Relaxed point defects in Zr5O2N (C2/c)

Each is one defect in a periodic cell, named by the atoms that it adds and removes. Nearby atoms may have rearranged, and its site needn't be the most stable one. Unless it was free, the lattice is the bulk crystal's, which may come from another functional.

One interstitial Cl atom (ClN8O16Zr40), relaxed in LDA with the lattice free:
65
Lattice="2.9636 -5.5587 -7.6945 -5.931 -0.0015 15.3886 -7.8933 -0.0031 -7.6775" pbc="T T T"
Zr -5.616 -4.576 -13.431
N -6.298 -5.542 -11.516
Zr -4.614 -4.605 -10.353
O -0.443 -5.464 -9.996
O -5.79 -2.722 -10.043
O -2.99 -5.521 -9.158
Zr -6.553 -3.739 -8.016
N -7.872 -5.523 -7.666
Zr -3.615 -4.57 -7.227
Zr -0.679 -3.639 -6.529
Zr -6.116 -0.851 -6.516
O -7.335 -2.735 -6.164
O -1.878 -5.515 -6.113
Zr -3.199 -1.803 -5.752
Zr -8.61 -4.566 -5.726
O -4.44 -5.489 -5.282
Zr -5.695 -3.654 -4.943
Zr -2.702 -4.578 -4.189
Zr -8.103 -1.777 -4.206
N -9.336 -5.492 -3.835
N -3.982 -2.785 -3.847
Zr 0.392 -3.756 -3.509
Zr -5.146 -0.919 -3.412
O -0.993 -5.44 -3.006
Zr -2.344 -1.761 -2.751
Zr -7.609 -4.599 -2.655
O -3.478 -5.529 -2.311
O -8.811 -2.706 -2.3
Zr -4.693 -3.668 -1.871
Zr -10.101 -0.895 -1.915
O -5.97 -5.506 -1.458
Cl -0.604 -2.769 -1.511
Zr -7.155 -1.826 -1.083
Zr -1.843 -4.781 -1.013
Zr -9.633 -3.673 -0.384
Zr -4.221 -0.908 -0.368
N -10.827 -5.5 0.027
N -5.415 -2.729 0.045
Zr -6.621 -4.554 0.451
Zr -1.205 -1.689 0.569
Zr -3.688 -3.63 1.197
Zr -9.072 -0.858 1.175
O -4.874 -5.526 1.534
O -10.277 -2.72 1.532
Zr -6.144 -1.8 1.971
O -7.449 -5.513 2.373
O -2.019 -2.74 2.396
Zr -8.634 -3.623 2.732
Zr -3.183 -0.858 2.754
Zr -5.703 -4.547 3.45
Zr -11.086 -1.742 3.463
N -6.892 -2.733 3.895
Zr -2.666 -3.692 4.292
Zr -8.125 -0.933 4.3
Zr -5.168 -1.834 5.015
Zr -7.647 -3.672 5.817
Zr -12.974 -0.816 5.811
O -3.498 -2.715 6.21
Zr -4.694 -4.603 6.568
Zr -10.104 -1.843 6.577
Zr -7.198 -0.932 7.328
N -8.369 -2.752 7.742
Zr -4.15 -1.804 8.157
O -4.94 -2.725 10.061
Zr -6.167 -0.845 10.418
